Relaxed structures from a DFT study of one W atom on free-standing monolayer 1H-WS2 with two neighbouring S vacancies in the upper face

They can include metastable forms and reference structures, such as a clean host or a free molecule. Learned potentials proposed many of the starting structures, and made any amorphous part.

A slab (S52W28, net moment 2 μB), relaxed in r2SCAN+rVV10:
80
Lattice="14.2655 8.2362 0 -14.2655 8.2362 0 0 0 17" pbc="T T F"
S 0.407 15.088 5.755
W 1.386 14.748 7.627
S -0.732 1.298 7.902
S -2.378 4.103 8.014
S 0.808 4.121 8.042
S -10.421 6.895 7.987
S 10.35 9.621 8.011
S 2.332 12.445 7.953
S -2.262 15.08 7.952
S 2.373 1.423 8.075
S -5.558 4.131 8.062
S 3.968 4.131 8.121
S 7.131 4.137 8.118
S -7.177 6.904 8.09
S -3.982 6.877 8.083
S -0.803 6.888 8.07
S 2.38 6.869 8.09
S 5.563 6.876 8.101
S 8.764 6.879 8.074
S -5.566 9.634 8.114
S -2.395 9.618 8.106
S 0.766 9.614 8.09
S 3.945 9.627 8.077
S 7.145 9.622 8.069
S -8.75 9.656 8.123
S -0.808 12.306 8.071
S -3.96 12.365 8.095
S 5.527 12.379 8.062
W -0.536 15.911 9.363
W -2.262 2.249 9.516
W 0.702 2.254 9.55
W -3.957 5.02 9.615
W -0.795 5.024 9.591
W -7.156 5.054 9.624
W -8.791 7.813 9.65
W -2.392 7.778 9.65
W 0.787 7.784 9.645
W 3.962 7.798 9.649
W 7.172 7.802 9.64
W 10.428 7.807 9.575
W 5.54 10.549 9.623
W 8.757 10.532 9.609
W 2.344 10.565 9.627
W 0.72 13.245 9.623
W -2.328 13.309 9.613
W 3.901 13.313 9.597
W 3.928 2.316 9.695
W 2.366 5.037 9.654
W 5.549 5.058 9.678
W 8.741 5.062 9.655
W -5.57 7.789 9.655
W -11.984 7.881 9.65
W -7.149 10.543 9.683
W -3.968 10.542 9.672
W -0.805 10.52 9.677
S -2.327 4.037 11.132
S 10.454 9.614 11.124
S -2.079 15.236 11.06
S 2.166 1.395 11.23
S -5.545 4.118 11.176
S 0.723 4.059 11.158
S 3.942 4.149 11.245
S 7.15 4.153 11.233
S -3.974 6.837 11.201
S -0.8 6.838 11.189
S -10.424 6.885 11.185
S -7.186 6.879 11.197
S 2.37 6.872 11.213
S 5.573 6.909 11.215
S 8.824 6.922 11.175
S -8.754 9.608 11.241
S -5.557 9.615 11.233
S -2.394 9.602 11.231
S 0.807 9.619 11.213
S 3.942 9.65 11.188
S 7.164 9.641 11.182
S -3.925 12.412 11.205
S -0.833 12.403 11.243
S 2.336 12.421 11.175
S 5.503 12.392 11.167

A slab (S52W28, net moment 2 μB), relaxed in r2SCAN+rVV10:
80
Lattice="14.2655 8.2362 0 -14.2655 8.2362 0 0 0 17" pbc="T T F"
S -1.026 1.286 6.199
S -11.731 9.504 6.218
S 0.764 14.995 6.227
S -2.465 15.007 6.34
S -10.252 6.776 6.369
S 2.348 12.295 6.425
S 4.027 4.088 6.474
S -7.115 6.842 6.53
S 5.564 6.836 6.547
S 8.695 6.823 6.522
S 2.352 6.963 6.468
S -8.704 9.595 6.513
S 3.972 9.623 6.502
S 7.144 9.578 6.536
S 10.259 9.608 6.498
S -3.999 12.301 6.527
S -0.807 12.285 6.452
S 5.582 12.31 6.488
S -5.532 4.099 6.562
S -3.959 6.841 6.604
S -5.564 9.583 6.572
S -2.397 9.568 6.574
S 0.755 9.566 6.556
S -7.148 12.342 6.562
S -2.345 4.125 6.656
S -0.809 6.761 6.695
S 0.787 3.965 7.094
W 0.743 1.568 7.646
W -11.933 7.67 7.802
W -0.836 15.913 7.768
W 0.768 13.315 7.919
W -2.384 2.185 8.015
W 2.604 5.179 8.004
W -8.761 7.743 8.036
W 10.332 7.744 8.025
W -10.333 10.471 8.047
W 3.936 13.227 7.985
W -2.364 13.254 8.018
W -7.153 5.011 8.089
W 5.525 5.001 8.119
W -5.572 7.757 8.137
W 3.981 7.819 8.075
W 7.145 7.755 8.105
W -7.164 10.504 8.118
W -3.978 10.511 8.127
W -0.802 10.528 8.101
W 2.365 10.526 8.062
W 5.552 10.512 8.08
W 8.714 10.488 8.108
W -5.548 13.248 8.109
W -3.993 5.003 8.162
W -2.398 7.785 8.179
W 0.795 7.773 8.155
W -0.885 5.023 8.39
W 1.371 3.38 9.341
S -10.449 6.822 9.503
S 2.312 12.434 9.549
S -2.206 15.151 9.522
S -7.21 6.842 9.65
S 8.77 6.854 9.644
S -12.044 9.389 9.596
S -8.79 9.548 9.63
S 10.374 9.518 9.627
S 3.956 9.641 9.646
S -3.925 12.376 9.648
S 5.492 12.354 9.616
S -0.743 12.454 9.582
S -2.51 3.918 9.718
S -5.604 4.081 9.683
S -4 6.849 9.728
S 2.439 6.892 9.659
S 5.543 6.86 9.658
S -5.58 9.599 9.691
S 0.801 9.648 9.667
S 7.129 9.585 9.668
S -2.384 9.652 9.703
S -7.151 12.338 9.682
S 3.812 3.988 9.755
S -0.819 6.968 9.781
S 0.096 4.386 10.801

A slab (S52W28, net moment 2 μB), relaxed in r2SCAN+rVV10:
80
Lattice="14.2655 8.2362 0 -14.2655 8.2362 0 0 0 17" pbc="T T F"
S -1.148 1.584 5.785
W -0.184 0.984 7.604
S 0.759 15.172 7.786
S 2.282 1.38 7.923
S -2.305 4.038 8.021
S -5.504 4.104 8.04
S -10.307 6.893 7.97
S -7.124 6.876 8.043
S 10.434 9.598 8.025
S -0.789 12.359 8.029
S 2.345 12.368 7.991
S 5.572 12.351 8.021
S 0.832 4.149 8.063
S 3.964 4.132 8.096
S 7.14 4.128 8.095
S -3.936 6.85 8.059
S -0.776 6.882 8.064
S 2.398 6.873 8.09
S 5.565 6.865 8.096
S 8.745 6.865 8.084
S -8.746 9.64 8.067
S -5.544 9.614 8.079
S -2.369 9.622 8.076
S 0.8 9.614 8.064
S 3.982 9.614 8.062
S 7.187 9.603 8.061
S -3.954 12.36 8.083
S -2.34 15.102 8.051
W -2.127 2.164 9.504
W -11.993 7.752 9.461
W 3.94 13.298 9.537
W 0.776 13.392 9.509
W 0.756 2.324 9.61
W 3.895 2.28 9.623
W -7.115 5.034 9.591
W -3.913 4.992 9.598
W -0.77 5.024 9.601
W -8.75 7.788 9.586
W -5.538 7.767 9.621
W -2.363 7.782 9.628
W 0.806 7.794 9.638
W 3.979 7.799 9.648
W 7.166 7.787 9.642
W 10.367 7.794 9.619
W -7.143 10.523 9.639
W -3.953 10.53 9.643
W -0.77 10.55 9.625
W 5.579 10.538 9.607
W 8.802 10.52 9.602
W 2.381 10.557 9.602
W -2.343 13.283 9.631
W -0.729 15.911 9.584
W 2.391 5.045 9.664
W 5.553 5.033 9.661
W -5.527 13.276 9.654
S -2.289 3.984 11.112
S -10.428 6.878 11.08
S -12.053 9.482 11.132
S 10.497 9.627 11.125
S 5.53 12.392 11.133
S -0.705 12.454 11.149
S 2.332 12.47 11.101
S -5.511 4.11 11.155
S 0.754 4.123 11.212
S 3.952 4.083 11.215
S -3.94 6.825 11.174
S -7.157 6.859 11.157
S -0.787 6.854 11.183
S 2.388 6.89 11.215
S 5.569 6.882 11.211
S 8.77 6.889 11.199
S 11.975 6.913 11.195
S -8.772 9.598 11.173
S -5.548 9.593 11.194
S -2.354 9.622 11.194
S 0.816 9.643 11.187
S 7.193 9.638 11.174
S 3.979 9.662 11.179
S -7.121 12.348 11.213
S -3.929 12.365 11.205

A slab (S52W28, net moment 2 μB), relaxed in r2SCAN+rVV10:
80
Lattice="14.2655 8.2362 0 -14.2655 8.2362 0 0 0 17" pbc="T T F"
S -0.987 1.053 5.755
W -0.792 2.071 7.627
S 0.767 15.196 7.902
S -2.313 4.041 7.954
S 0.769 4.007 7.986
S -10.284 6.883 8.042
S 11.937 6.981 7.952
S -0.75 12.397 8.011
S 2.373 12.369 8.014
S -5.548 4.1 8.09
S 3.996 4.074 8.123
S -3.948 6.847 8.077
S -0.773 6.841 8.062
S 2.399 6.812 8.09
S 5.569 6.843 8.114
S -7.118 6.871 8.09
S 8.737 6.868 8.095
S -11.838 9.587 8.075
S -8.696 9.614 8.121
S -5.521 9.624 8.101
S -2.351 9.62 8.069
S 0.807 9.601 8.062
S 3.972 9.593 8.083
S 7.14 9.596 8.106
S 10.261 9.627 8.071
S 5.572 12.34 8.07
S -7.109 12.35 8.118
S -3.918 12.394 8.074
W 13.519 8.06 9.363
W -11.954 7.725 9.55
W 0.825 13.397 9.516
W -2.427 2.245 9.623
W 0.842 2.162 9.65
W -7.122 5.033 9.645
W -3.936 4.991 9.627
W -0.777 4.965 9.597
W 2.38 4.96 9.65
W -5.523 7.776 9.649
W -2.352 7.768 9.624
W 0.807 7.756 9.624
W 10.37 7.809 9.613
W 2.377 10.543 9.615
W 5.548 10.519 9.65
W -3.914 10.554 9.64
W -0.758 10.562 9.61
W 3.961 13.279 9.591
W -2.283 13.372 9.574
W 5.565 5.017 9.683
W -8.712 7.774 9.654
W 3.969 7.762 9.655
W 7.154 7.773 9.672
W -10.287 10.487 9.695
W -7.103 10.521 9.678
W 8.716 10.522 9.677
W -5.502 13.283 9.655
S 12.163 7.061 11.06
S 2.341 12.447 11.132
S -0.705 12.49 11.124
S 0.759 4.009 11.184
S -5.523 4.133 11.213
S -2.332 4.056 11.175
S 3.952 4.094 11.241
S -10.38 6.841 11.158
S -3.929 6.832 11.188
S -0.774 6.813 11.167
S 2.373 6.817 11.197
S -7.121 6.86 11.214
S 5.557 6.86 11.233
S 8.795 6.875 11.205
S -11.966 9.422 11.23
S -8.693 9.583 11.245
S -5.488 9.615 11.215
S -2.326 9.627 11.182
S 0.802 9.618 11.176
S 3.942 9.62 11.201
S 7.127 9.606 11.232
S 10.333 9.557 11.242
S -7.085 12.359 11.233
S -3.851 12.425 11.175
S 5.53 12.368 11.189
